Relaxed structures from a DFT study of a vacancy of O in Y2O3 (Ia-3)

They can include metastable forms and reference structures, such as a clean host or a free molecule. Learned potentials proposed many of the starting structures, and made any amorphous part.

A periodic cell (O95Y64), relaxed in HSE06:
159
Lattice="0 -10.6089 -10.6089 -10.6089 10.6089 0 10.6089 0 -10.6089" pbc="T T T"
O 6.795 -6.686 -20.173
O 9.566 -9.122 -19.834
O 1.38 -1.047 -19.724
Y 7.609 -5.305 -18.566
Y -2.302 0.003 -18.568
Y 5.305 -2.652 -18.216
Y 0.002 2.651 -18.214
O 9.229 -6.348 -17.405
O 3.926 -4.261 -17.405
O 1.382 1.04 -17.4
O 6.348 -6.794 -17.295
O 1.059 -3.828 -17.302
O -1.055 -1.477 -17.299
O 6.794 -3.925 -16.955
O 3.811 -1.381 -16.957
O -1.487 1.382 -16.953
Y 7.957 -7.606 -15.914
Y 5.302 -5.305 -15.915
Y 2.647 -3 -15.916
Y -2.681 -2.289 -15.933
Y -0.001 -0.006 -15.914
Y 2.654 2.306 -15.913
O 3.81 -6.684 -14.869
O 9.12 -3.924 -14.87
O 1.495 -1.38 -14.859
O -3.813 1.384 -14.87
O 4.248 -3.815 -14.533
O -4.272 -1.469 -14.542
O 6.347 -1.493 -14.534
O 1.043 1.488 -14.533
O -1.045 3.816 -14.533
O 3.922 -9.561 -14.424
O 6.683 -6.347 -14.424
O 1.349 -4.262 -14.425
O -1.383 -1.083 -14.428
O 3.922 1.041 -14.426
Y 5.306 -7.955 -13.61
Y 0.021 -2.637 -13.579
Y 2.998 -5.306 -13.259
Y -3.001 -0.005 -13.265
Y 2.309 0.006 -13.261
Y 7.609 -0.001 -13.263
Y -2.303 5.305 -13.263
Y -2.355 -5.349 -13.209
Y 0.005 -7.955 -12.908
Y -5.294 -2.655 -12.918
Y 5.303 -2.653 -12.914
Y -0.001 2.652 -12.915
O 1.386 -6.35 -12.097
O -3.932 -4.27 -12.074
O 6.685 -4.26 -12.102
O -6.682 -1.045 -12.101
O 3.924 -1.045 -12.1
O -1.379 1.039 -12.104
O 1.38 4.259 -12.103
O 4.262 -6.792 -11.991
O -1.045 -3.829 -12.003
O 1.047 -1.487 -11.98
O -4.259 1.488 -11.992
O 6.349 1.486 -11.99
O 4.258 3.813 -11.988
O -1.044 6.793 -11.992
O 1.492 -9.228 -11.653
O 3.813 -3.925 -11.654
O -3.812 -1.382 -11.655
O 6.793 -1.382 -11.655
O 1.489 1.381 -11.653
O -1.491 3.922 -11.655
O -1.473 -6.701 -11.63
Y 2.658 -7.608 -10.606
Y 0.007 -5.307 -10.606
Y -2.65 -3.002 -10.61
Y -7.955 -2.304 -10.61
Y 2.657 -2.304 -10.604
Y -5.304 -0.001 -10.609
Y -0.001 0.003 -10.605
Y 5.305 -0.001 -10.611
Y -2.654 2.304 -10.61
Y 7.957 2.297 -10.605
Y 2.652 2.999 -10.612
Y -5.299 5.305 -10.607
Y 0 5.304 -10.612
Y 5.297 5.305 -10.601
Y -2.652 7.608 -10.611
Y 0.002 10.606 -10.607
O 1.495 -3.924 -9.562
O -1.489 -1.382 -9.565
O -6.79 1.382 -9.563
O 3.815 1.38 -9.568
O -3.808 3.927 -9.559
O 1.491 6.684 -9.569
O -1.489 9.227 -9.566
O 1.051 -6.796 -9.225
O -4.258 -3.813 -9.223
O -6.347 -1.489 -9.228
O 4.256 -1.488 -9.234
O -1.045 1.486 -9.232
O 1.046 3.813 -9.234
O -4.259 6.796 -9.234
O -1.378 -4.26 -9.122
O 1.379 -1.044 -9.118
O -3.923 1.046 -9.118
O 6.684 1.044 -9.121
O -6.68 4.261 -9.118
O 3.924 4.256 -9.119
O -1.378 6.349 -9.124
Y 0.001 -2.653 -8.304
Y -5.298 2.658 -8.3
Y 5.305 2.651 -8.307
Y -0.005 7.952 -8.297
Y 2.308 -5.306 -7.951
Y -7.607 0.001 -7.957
Y -2.305 -0.002 -7.955
Y 3 0.001 -7.959
Y 2.311 5.304 -7.968
Y -2.989 5.315 -7.946
Y 0.004 2.639 -7.62
Y -5.313 7.958 -7.615
O -3.924 -1.045 -6.794
O 1.381 1.038 -6.793
O -1.364 4.239 -6.807
O -6.684 6.347 -6.787
O -3.935 9.577 -6.804
O 1.045 -3.815 -6.685
O -1.045 -1.492 -6.685
O -6.346 1.492 -6.684
O 4.257 1.494 -6.688
O -4.25 3.827 -6.676
O 3.81 -1.378 -6.352
O 1.502 3.915 -6.361
O -3.833 6.715 -6.373
O -1.49 1.378 -6.348
O -9.119 3.922 -6.347
Y 0.001 -5.304 -5.304
Y -2.652 -2.305 -5.304
Y -5.303 0 -5.305
Y -0.001 -0.001 -5.303
Y 5.3 0.007 -5.308
Y 2.656 2.297 -5.304
Y -2.646 3.009 -5.301
Y -5.283 5.321 -5.289
Y 0.034 5.266 -5.33
Y -7.955 7.608 -5.304
O 1.49 -1.379 -4.259
O -3.812 1.377 -4.264
O -6.79 3.927 -4.261
O 1.041 1.494 -3.925
O -1.045 3.847 -3.918
O -6.35 6.798 -3.92
O -1.381 -1.047 -3.815
O -3.929 4.236 -3.793
O -9.228 6.349 -3.815
Y 0.001 -2.653 -3.001
Y -5.31 2.645 -2.998
Y 2.305 -0.001 -2.651
Y -7.607 5.304 -2.653
O -1.379 1.043 -1.491
O -9.563 9.12 -1.381
O -6.793 6.686 -1.045

A periodic cell (O95Y64), relaxed in HSE06:
159
Lattice="0 -10.6089 -10.6089 -10.6089 10.6089 0 10.6089 0 -10.6089" pbc="T T T"
O 6.793 -6.685 -20.177
O 9.567 -9.116 -19.839
O 1.38 -1.044 -19.729
Y 7.613 -5.305 -18.572
Y -2.303 0.002 -18.566
Y 5.306 -2.652 -18.219
Y 0.006 2.659 -18.224
O 9.233 -6.347 -17.406
O 3.925 -4.259 -17.402
O 1.381 1.047 -17.405
O 6.355 -6.795 -17.299
O 1.046 -3.812 -17.3
O -1.044 -1.488 -17.295
O 6.799 -3.923 -16.962
O 3.815 -1.38 -16.958
O -1.485 1.384 -16.961
Y 7.961 -7.607 -15.917
Y 5.311 -5.306 -15.917
Y 2.654 -3.001 -15.914
Y -2.651 -2.303 -15.913
Y 0 0.001 -15.914
Y 2.65 2.305 -15.913
O 3.831 -6.699 -14.894
O -1.489 -3.922 -14.87
O 9.117 -3.923 -14.87
O 1.491 -1.38 -14.869
O -3.813 1.382 -14.871
O 4.26 -3.828 -14.52
O -4.259 -1.488 -14.534
O 6.351 -1.486 -14.543
O 1.045 1.49 -14.532
O -1.043 3.818 -14.532
O 3.925 -9.565 -14.424
O 6.69 -6.349 -14.427
O 1.373 -4.268 -14.45
O -1.378 -1.043 -14.422
O 3.925 1.04 -14.42
Y 5.308 -7.954 -13.616
Y 0.011 -2.654 -13.606
Y -2.302 -5.303 -13.262
Y 2.95 -5.347 -13.314
Y -3 0 -13.263
Y 2.303 -0.004 -13.258
Y 7.612 0.007 -13.263
Y -2.307 5.304 -13.264
Y -0.006 -7.963 -12.917
Y -5.304 -2.652 -12.913
Y 5.325 -2.635 -12.944
Y 0.001 2.655 -12.914
O 1.375 -6.372 -12.122
O -3.924 -4.259 -12.1
O 6.652 -4.261 -12.098
O 3.921 -1.081 -12.094
O -6.686 -1.046 -12.1
O -1.383 1.049 -12.099
O 1.378 4.263 -12.099
O 4.259 -6.759 -11.997
O -1.045 -3.81 -11.995
O 1.032 -1.468 -11.981
O -4.264 1.495 -11.99
O 6.347 1.489 -11.99
O 4.259 3.816 -11.99
O -1.058 6.795 -11.99
O 1.492 -9.23 -11.651
O -1.486 -6.681 -11.653
O -3.815 -1.378 -11.656
O 6.799 -1.378 -11.664
O 1.49 1.385 -11.654
O -1.496 3.926 -11.654
Y 0.001 -10.608 -10.609
Y 2.658 -7.599 -10.614
Y 0.021 -5.287 -10.626
Y -2.651 -3 -10.611
Y -7.957 -2.304 -10.61
Y 2.623 -2.287 -10.591
Y -5.306 0 -10.611
Y -0.005 0.008 -10.606
Y 5.303 -0.005 -10.61
Y -2.649 2.299 -10.61
Y 7.958 2.307 -10.61
Y 2.652 3.003 -10.609
Y -5.27 5.266 -10.583
Y -0.003 5.305 -10.609
Y -2.658 7.61 -10.607
O -1.495 -1.378 -9.563
O -6.795 1.38 -9.567
O 3.816 1.382 -9.57
O -3.802 3.916 -9.552
O 1.489 6.685 -9.569
O -1.493 9.229 -9.566
O 1.471 -3.892 -9.541
O 1.055 -6.781 -9.238
O -4.26 -3.814 -9.23
O -6.35 -1.49 -9.229
O 4.249 -1.477 -9.224
O -1.048 1.494 -9.226
O 1.042 3.816 -9.229
O -4.246 6.782 -9.221
O -1.38 -4.261 -9.128
O 1.369 -1.031 -9.11
O -3.924 1.039 -9.122
O 6.686 1.042 -9.123
O -6.668 4.24 -9.108
O 3.924 4.262 -9.119
O -1.379 6.349 -9.118
Y -0.01 -2.65 -8.299
Y -5.301 2.64 -8.294
Y 5.306 2.652 -8.309
Y 0 7.958 -8.307
Y 2.314 -5.293 -7.968
Y -7.61 -0.001 -7.959
Y -2.305 0.002 -7.956
Y 3.002 0.004 -7.955
Y 2.304 5.305 -7.957
Y -2.994 5.306 -7.946
Y 0 2.652 -7.608
Y -5.31 7.952 -7.617
O -3.926 -1.043 -6.796
O 1.379 1.046 -6.794
O -1.38 4.257 -6.795
O -6.683 6.35 -6.791
O -3.925 9.563 -6.799
O 1.044 -3.812 -6.68
O -1.049 -1.487 -6.681
O -6.35 1.488 -6.682
O 4.262 1.488 -6.689
O -4.259 3.814 -6.68
O -9.113 3.928 -6.355
O 3.814 -1.381 -6.348
O -1.49 1.381 -6.347
O 1.49 3.924 -6.35
O -3.815 6.685 -6.345
Y 0.005 -5.303 -5.307
Y -2.648 -2.303 -5.31
Y -5.306 0.004 -5.309
Y 0 0 -5.304
Y 5.306 -0.002 -5.307
Y 2.652 2.298 -5.31
Y -2.653 3 -5.302
Y -5.305 5.305 -5.302
Y -0.007 5.306 -5.314
Y -7.957 7.609 -5.304
O 1.488 -1.381 -4.259
O -3.816 1.382 -4.261
O -6.796 3.923 -4.259
O 1.044 1.487 -3.925
O -1.047 3.815 -3.926
O -6.349 6.794 -3.922
O -1.381 -1.043 -3.815
O -3.925 4.26 -3.812
O -9.229 6.35 -3.812
Y -0.002 -2.652 -3
Y -5.306 2.653 -3
Y 2.304 0 -2.652
Y -7.609 5.306 -2.652
O -1.383 1.042 -1.489
O -9.567 9.117 -1.381
O -6.794 6.686 -1.044
Y -5.304 5.306 -0.001
